Relaxed structures: P-3m1 SnSe2(0001) on P63/mmc WSe2(0001)

3 cells of SnSe2(0001) on 4 of WSe2(0001), with [01-10] along [11-20]; the film is strained by −0.7% and −0.7% in the plane and +1.4% along its normal. The learned potential PET-MAD placed the film on the substrate, for up to three pairs of terminations. DFT then relaxed up to 6 Å on each side of the interface, with the rest of the substrate held and the rest of the film rigid, and the same atoms of each slab alone.

The interface (56 Se, 12 Sn and 16 W atoms), relaxed in r2SCAN+rVV10:
84
Lattice="6.5986 0 0 -3.2993 5.7146 0 0 0 61.44" pbc="T T F"
Se 1.656 0.946 6.503
Se 4.955 0.946 6.503
Se 0.006 3.803 6.503
Se 3.306 3.803 6.503
W 0.004 1.898 8.167
W 3.303 1.898 8.167
W -1.646 4.755 8.167
W 1.653 4.755 8.167
Se 1.653 0.945 9.828
Se 4.953 0.945 9.828
Se 0.004 3.803 9.828
Se 3.303 3.803 9.828
Se 0 1.905 13.143
Se 3.299 1.905 13.143
Se -1.65 4.762 13.143
Se 1.65 4.762 13.143
W 1.65 0.952 14.81
W 4.949 0.952 14.81
W 0 3.81 14.81
W 3.299 3.81 14.81
Se 0 1.905 16.476
Se 3.299 1.905 16.476
Se -1.65 4.762 16.476
Se 1.65 4.762 16.476
Se 1.65 0.952 19.685
Se 4.949 0.952 19.685
Se 0 3.81 19.685
Se 3.299 3.81 19.685
W 0 1.905 21.351
W 3.299 1.905 21.351
W -1.65 4.762 21.351
W 1.65 4.762 21.351
Se 1.65 0.952 23.018
Se 4.949 0.952 23.018
Se 0 3.81 23.018
Se 3.299 3.81 23.018
Se -0.014 1.906 26.288
Se 3.281 1.905 26.287
Se -1.661 4.76 26.287
Se 1.637 4.768 26.287
W 1.632 0.95 27.954
W 4.933 0.96 27.954
W -0.009 3.81 27.953
W 3.285 3.811 27.951
Se -0.013 1.906 29.626
Se 3.276 1.907 29.616
Se -1.659 4.755 29.614
Se 1.64 4.772 29.614
Se 1.151 0.011 33.076
Se 4.458 1.907 33.074
Se 1.148 3.807 33.077
Sn 5.553 0.007 34.659
Sn 2.249 1.908 34.659
Sn -1.045 3.81 34.661
Se 3.353 0.004 36.236
Se 0.053 1.908 36.247
Se 3.35 3.812 36.234
Se 1.148 0.004 39.301
Se 4.447 1.909 39.301
Se 1.148 3.814 39.301
Sn 5.545 0.006 40.887
Sn 2.246 1.911 40.887
Sn -1.053 3.816 40.887
Se 3.345 0.003 42.473
Se 0.045 1.908 42.473
Se 3.345 3.813 42.473
Se 1.148 0.004 45.611
Se 4.447 1.909 45.611
Se 1.148 3.814 45.611
Sn 5.545 0.006 47.197
Sn 2.246 1.911 47.197
Sn -1.053 3.816 47.197
Se 3.345 0.003 48.783
Se 0.045 1.908 48.783
Se 3.345 3.813 48.783
Se 1.157 0.017 51.828
Se 4.456 1.922 51.828
Se 1.157 3.827 51.828
Sn 5.556 0.018 53.41
Sn 2.257 1.923 53.41
Sn -1.042 3.828 53.41
Se 3.354 0.017 54.986
Se 0.055 1.922 54.986
Se 3.354 3.827 54.986

The strained slab of P-3m1 SnSe2(0001) alone (24 Se and 12 Sn atoms), relaxed in r2SCAN+rVV10:
36
Lattice="6.5986 0 0 -3.2993 5.7146 0 0 0 35.84" pbc="T T F"
Se 1.15 0.004 6.978
Se 4.45 1.908 6.978
Se 1.15 3.814 6.977
Sn 5.551 0.002 8.552
Sn 2.251 1.908 8.552
Sn -1.048 3.812 8.553
Se 3.35 0.003 10.134
Se 0.051 1.907 10.135
Se 3.349 3.814 10.133
Se 1.146 0.003 13.178
Se 4.445 1.908 13.178
Se 1.146 3.813 13.178
Sn 5.543 0.005 14.765
Sn 2.244 1.91 14.765
Sn -1.055 3.814 14.765
Se 3.343 0.002 16.35
Se 0.043 1.907 16.35
Se 3.343 3.812 16.35
Se 1.146 0.003 19.488
Se 4.445 1.908 19.488
Se 1.146 3.813 19.488
Sn 5.543 0.005 21.075
Sn 2.244 1.91 21.075
Sn -1.055 3.814 21.075
Se 3.343 0.002 22.66
Se 0.043 1.907 22.66
Se 3.343 3.812 22.66
Se 1.155 0.016 25.706
Se 4.454 1.921 25.706
Se 1.155 3.825 25.706
Sn 5.554 0.017 27.288
Sn 2.255 1.921 27.288
Sn -1.044 3.826 27.288
Se 3.352 0.016 28.863
Se 0.053 1.921 28.863
Se 3.352 3.826 28.863
